Relaxed structures: Fm-3m MgS(100) on P42/nmc ZrO2(101)

5 cells of MgS(100) on 3 of ZrO2(101), with [011] along [010]; the film is strained by +3.6% and −1.8% in the plane and −0.3% along its normal. The learned potential PET-MAD placed the film on the substrate, for up to three pairs of terminations. DFT then relaxed up to 6 Å on each side of the interface, with the rest of the substrate held and the rest of the film rigid, and the same atoms of each slab alone.

The interface (35 Mg, 84 O, 35 S and 42 Zr atoms), relaxed in r2SCAN+rVV10:
196
Lattice="3.5958 0 0 0 18.9695 0 0 0 50.4" pbc="T T F"
O 1.778 5.756 6.553
O 1.778 12.079 6.553
O 1.778 18.402 6.553
O 0.002 2.259 6.768
O 0.002 8.582 6.768
O 0.002 14.905 6.768
Zr 1.793 1.315 7.382
Zr 1.793 7.638 7.382
Zr 1.793 13.961 7.382
Zr 0.019 4.576 7.498
Zr 0.019 10.899 7.498
Zr 0.019 17.222 7.498
O 1.805 3.701 8.071
O 1.805 10.024 8.071
O 1.805 16.347 8.071
O 3.587 0.112 8.33
O 3.587 6.436 8.33
O 3.587 12.759 8.33
O 1.793 1.536 9.466
O 1.793 7.86 9.466
O 1.793 14.183 9.466
O 0.005 4.298 9.734
O 0.005 10.621 9.734
O 0.005 16.944 9.734
Zr 1.799 3.415 10.327
Zr 1.799 9.738 10.327
Zr 1.799 16.061 10.327
Zr 0.002 0.289 10.381
Zr 0.002 6.612 10.381
Zr 0.002 12.935 10.381
O 1.799 5.743 10.953
O 1.799 12.066 10.953
O 1.799 18.39 10.953
O 3.595 2.171 11.233
O 3.595 8.495 11.233
O 3.595 14.818 11.233
O 1.798 3.611 12.416
O 1.798 9.934 12.416
O 1.798 16.257 12.416
O 0 0.022 12.711
O 0 6.346 12.711
O 0 12.669 12.711
Zr 0 2.328 13.303
Zr 1.798 5.489 13.303
Zr 0 8.651 13.303
Zr 1.798 11.812 13.303
Zr 0 14.974 13.303
Zr 1.798 18.136 13.303
O 1.798 1.471 13.895
O 1.798 7.795 13.895
O 1.798 14.118 13.895
O 0 4.206 14.19
O 0 10.53 14.19
O 0 16.853 14.19
O 1.798 5.655 15.374
O 1.798 11.979 15.374
O 1.798 18.302 15.374
O 0 2.067 15.669
O 0 8.39 15.669
O 0 14.714 15.669
Zr 1.798 1.211 16.261
Zr 0 4.372 16.261
Zr 1.798 7.534 16.261
Zr 0 10.696 16.261
Zr 1.798 13.857 16.261
Zr 0 17.019 16.261
O 1.798 3.516 16.853
O 1.798 9.839 16.853
O 1.798 16.163 16.853
O 0 6.251 17.148
O 0 12.575 17.148
O 0 18.898 17.148
O 1.798 1.377 18.332
O 1.798 7.7 18.332
O 1.798 14.023 18.332
O 0 4.112 18.627
O 0 10.435 18.627
O 0 16.759 18.627
Zr 0 0.094 19.219
Zr 1.798 3.256 19.219
Zr 0 6.417 19.219
Zr 1.798 9.579 19.219
Zr 0 12.741 19.219
Zr 1.798 15.902 19.219
O 1.798 5.561 19.811
O 1.798 11.884 19.811
O 1.798 18.207 19.811
O 0 1.973 20.105
O 0 8.296 20.105
O 0 14.619 20.105
O 1.815 3.4 21.292
O 1.814 9.763 21.277
O 1.828 16.098 21.307
O 3.592 12.517 21.55
O 3.584 6.1 21.551
O 3.589 18.777 21.674
Zr 1.787 5.279 22.13
Zr 3.555 8.52 22.127
Zr 3.551 2.102 22.206
Zr 1.798 11.693 22.188
Zr 3.565 14.734 22.166
Zr 1.795 17.922 22.279
O 1.758 7.583 22.679
O 1.771 13.917 22.726
O 1.755 1.31 22.856
O 0.036 10.418 22.96
O 0.037 3.975 23.12
O 0.058 16.55 23.207
O 1.886 5.499 24.191
O 3.541 8.199 24.288
O 1.901 11.803 24.267
O 1.982 18.165 24.315
O 3.529 1.821 24.712
O 3.506 14.127 24.838
Zr 1.705 7.412 24.921
Zr 3.513 10.386 25.005
Zr 3.525 4.317 25.133
Zr 3.477 16.76 25.242
Zr 1.682 1.024 25.299
O 1.729 9.47 25.474
Zr 1.668 13.45 25.504
O 1.699 3.451 25.739
O 1.682 15.802 25.677
O 0.209 6.349 26.048
O 0.318 18.55 26.224
O 0.33 11.793 26.344
S 2.241 1.527 28.077
Mg 0.406 6.951 28.104
S 2.169 13.327 28.14
S 2.458 9.056 28.244
Mg 0.68 10.996 28.169
Mg 0.457 18.598 28.232
S 2.297 5.142 28.41
S 2.324 16.79 28.434
Mg 0.541 3.362 28.498
Mg 0.457 15.03 28.578
Mg 2.362 9.068 30.77
S 0.53 11.091 30.766
Mg 2.301 1.507 30.948
Mg 2.334 5.351 30.911
S 0.554 7.204 30.883
Mg 2.303 12.937 30.895
Mg 2.32 16.778 30.943
S 0.516 18.659 30.897
S 0.5 3.35 30.958
S 0.5 14.825 31.005
S 2.319 1.538 33.494
Mg 0.521 3.435 33.494
S 2.319 5.332 33.494
Mg 0.521 7.229 33.494
S 2.319 9.126 33.494
Mg 0.521 11.023 33.494
S 2.319 12.92 33.494
Mg 0.521 14.817 33.494
S 2.319 16.714 33.494
Mg 0.521 18.611 33.494
Mg 2.319 1.538 36.075
S 0.521 3.435 36.075
Mg 2.319 5.332 36.075
S 0.521 7.229 36.075
Mg 2.319 9.126 36.075
S 0.521 11.023 36.075
Mg 2.319 12.92 36.075
S 0.521 14.817 36.075
Mg 2.319 16.714 36.075
S 0.521 18.611 36.075
S 2.319 1.538 38.657
Mg 0.521 3.435 38.657
S 2.319 5.332 38.657
Mg 0.521 7.229 38.657
S 2.319 9.126 38.657
Mg 0.521 11.023 38.657
S 2.319 12.92 38.657
Mg 0.521 14.817 38.657
S 2.319 16.714 38.657
Mg 0.521 18.611 38.657
S 0.52 3.432 41.207
S 0.52 7.225 41.207
S 0.52 11.019 41.207
S 0.52 14.813 41.207
S 0.52 18.607 41.207
Mg 2.319 1.538 41.284
Mg 2.319 5.332 41.284
Mg 2.319 9.126 41.284
Mg 2.319 12.919 41.284
Mg 2.319 16.713 41.284
Mg 0.518 3.435 43.703
Mg 0.518 7.229 43.703
Mg 0.518 11.023 43.703
Mg 0.518 14.817 43.703
Mg 0.518 18.611 43.703
S 2.318 1.534 43.883
S 2.318 5.328 43.883
S 2.318 9.122 43.883
S 2.318 12.916 43.883
S 2.318 16.71 43.883

The strained slab of Fm-3m MgS(100) alone (35 Mg and 35 S atoms), relaxed in r2SCAN+rVV10:
70
Lattice="3.5958 0 0 0 18.9695 0 0 0 28.8" pbc="T T F"
S 2.323 1.533 6.579
S 2.323 5.327 6.579
S 2.323 9.121 6.579
S 2.323 12.915 6.579
S 2.323 16.709 6.579
Mg 0.524 3.432 6.763
Mg 0.524 7.226 6.763
Mg 0.524 11.02 6.763
Mg 0.524 14.813 6.763
Mg 0.524 18.607 6.763
Mg 2.324 1.536 9.192
Mg 2.324 5.33 9.192
Mg 2.324 9.124 9.192
Mg 2.324 12.918 9.192
Mg 2.324 16.712 9.192
S 0.526 3.433 9.255
S 0.526 7.226 9.255
S 0.526 11.02 9.255
S 0.526 14.814 9.255
S 0.526 18.608 9.255
S 2.325 1.54 11.819
Mg 0.527 3.436 11.819
S 2.325 5.333 11.819
Mg 0.527 7.23 11.819
S 2.325 9.127 11.819
Mg 0.527 11.024 11.819
S 2.325 12.921 11.819
Mg 0.527 14.818 11.819
S 2.325 16.715 11.819
Mg 0.527 18.612 11.819
Mg 2.325 1.54 14.4
S 0.527 3.436 14.4
Mg 2.325 5.333 14.4
S 0.527 7.23 14.4
Mg 2.325 9.127 14.4
S 0.527 11.024 14.4
Mg 2.325 12.921 14.4
S 0.527 14.818 14.4
Mg 2.325 16.715 14.4
S 0.527 18.612 14.4
S 2.325 1.54 16.981
Mg 0.527 3.436 16.981
S 2.325 5.333 16.981
Mg 0.527 7.23 16.981
S 2.325 9.127 16.981
Mg 0.527 11.024 16.981
S 2.325 12.921 16.981
Mg 0.527 14.818 16.981
S 2.325 16.715 16.981
Mg 0.527 18.612 16.981
S 0.526 3.433 19.532
S 0.526 7.227 19.532
S 0.526 11.021 19.532
S 0.526 14.815 19.532
S 0.526 18.609 19.532
Mg 2.325 1.539 19.609
Mg 2.325 5.333 19.609
Mg 2.325 9.127 19.609
Mg 2.325 12.921 19.609
Mg 2.325 16.715 19.609
Mg 0.524 3.437 22.027
Mg 0.524 7.23 22.027
Mg 0.524 11.024 22.027
Mg 0.524 14.818 22.027
Mg 0.524 18.612 22.027
S 2.324 1.536 22.208
S 2.324 5.33 22.208
S 2.324 9.123 22.208
S 2.324 12.917 22.208
S 2.324 16.711 22.208
